Relaxed structures: Hg0.3125Zn0.6875Te/MgS0.5625Se0.4375 on Zn0.25Cd0.75Se(001)

Each layer is strained to the substrate's lattice, and an alloy is one quasirandom cell.

Bulk MgS0.5625Se0.4375, strained in its (001) plane (16 Mg, 9 S and 7 Se atoms), relaxed in r2SCAN+rVV10:
32
Lattice="8.4825 0 0 0 8.4825 0 0 0 10.8246" pbc="T T T"
Mg 0.061 0.059 0.701
Mg 4.179 0.001 0.765
Mg 0.002 4.175 0.752
Mg 4.239 4.242 0.816
S 2.097 0.011 2.082
Se 6.382 0.028 2.093
S 2.099 4.215 2.063
S 6.383 4.226 2.081
Mg 2.05 6.341 3.31
Mg 2.118 2.122 3.367
Mg 6.421 6.305 3.414
Mg 6.367 2.194 3.482
S 0.042 2.14 4.705
S 4.202 2.135 4.697
S 0.034 6.347 4.717
Se 4.198 6.351 4.719
Mg 0.078 0.008 5.967
Mg 0.072 4.239 6.01
Mg 4.174 0.078 6.053
Mg 4.154 4.167 6.074
S 2.098 0.03 7.399
Se 6.392 0.03 7.371
S 2.092 4.213 7.416
Se 6.378 4.208 7.382
Mg 2.117 6.362 8.66
Mg 2.058 2.123 8.756
Mg 6.363 6.363 8.771
Mg 6.443 2.115 8.869
S 0.039 2.13 10.188
Se 4.217 2.134 10.172
Se 0.031 6.348 10.175
Se 4.208 6.351 10.167

A superlattice of the two layers (9 Hg, 24 Mg, 15 S, 9 Se, 24 Te and 15 Zn atoms), relaxed in r2SCAN:
96
Lattice="8.4825 0 0 0 8.4825 0 0 0 35.817" pbc="T T T"
Hg 0.049 8.468 0.741
Hg 4.198 0.032 0.831
Zn 4.186 4.183 0.814
Hg 0.068 4.244 0.867
Te 6.258 4.323 2.425
Te 6.393 8.402 2.516
Te 2.234 4.231 2.599
Te 2.092 0.018 2.663
Zn 6.349 6.333 4.093
Zn 2.12 2.143 4.19
Hg 6.372 2.158 4.162
Zn 2.13 6.35 4.163
Te 8.45 6.348 5.677
Te 4.272 6.361 5.692
Te 0.093 2.125 5.849
Te 4.154 2.117 5.839
Zn 4.26 4.283 7.303
Zn 8.46 4.289 7.317
Zn 4.26 8.436 7.31
Zn 8.459 8.427 7.319
Te 2.126 4.357 8.798
Te 2.131 8.362 8.819
Te 6.354 4.244 8.89
Te 6.345 8.479 8.91
Hg 2.147 2.127 10.47
Zn 6.336 2.132 10.473
Zn 2.144 6.346 10.48
Zn 6.339 6.352 10.475
Te 0.011 6.354 11.959
Te 8.381 2.108 12.091
Te 4.23 6.268 12.055
Te 4.343 2.223 12.187
Hg 0.019 4.275 13.848
Zn 4.243 4.293 13.801
Hg 0.032 8.423 13.842
Hg 4.224 8.443 13.805
Te 2.241 4.251 15.524
Te 6.253 4.374 15.475
Te 6.359 8.361 15.594
Te 2.138 0.005 15.67
Zn 2.151 2.174 17.143
Hg 6.328 2.158 17.162
Zn 2.145 6.325 17.153
Zn 6.343 6.334 17.219
Te 0.017 6.314 18.702
Te 0.114 2.163 18.778
Te 4.229 6.333 18.757
Te 4.122 2.149 18.862
Mg 0.078 8.467 20.423
Mg 0.003 4.251 20.54
Mg 4.168 8.452 20.503
Mg 4.239 4.271 20.588
Se 6.388 0.003 21.817
S 2.103 4.253 21.847
S 2.097 8.471 21.838
S 6.38 4.239 21.854
Mg 2.114 2.123 23.112
Mg 2.062 6.362 23.116
Mg 6.368 2.173 23.219
Mg 6.424 6.31 23.196
S 0.038 2.131 24.436
S 4.203 2.131 24.434
S 0.033 6.353 24.48
Se 4.211 6.354 24.496
Mg 0.067 0.015 25.723
Mg 0.077 4.228 25.743
Mg 4.17 0.086 25.811
Mg 4.165 4.157 25.833
S 2.088 0.03 27.124
Se 6.39 0.029 27.106
S 2.088 4.215 27.14
Se 6.393 4.213 27.12
Mg 2.102 6.363 28.387
Mg 2.034 2.122 28.465
Mg 6.376 6.369 28.514
Mg 6.441 2.113 28.591
Se 4.203 2.128 29.846
S 0.033 2.118 29.898
Se 0.037 6.369 29.912
Se 4.201 6.356 29.862
Mg 4.166 0.01 31.277
Mg 0.066 0.079 31.282
Mg 0.011 4.168 31.271
Mg 4.228 4.232 31.309
S 6.37 4.211 32.548
S 2.126 0.039 32.632
Se 6.345 0.034 32.627
S 2.109 4.207 32.557
Mg 2.067 6.338 33.8
Mg 2.141 2.156 33.926
Mg 6.407 6.275 33.893
Mg 6.337 2.216 33.996
S 0.022 2.147 35.145
S 0.03 6.329 35.114
Se 4.198 6.218 35.227
S 4.213 2.266 35.276
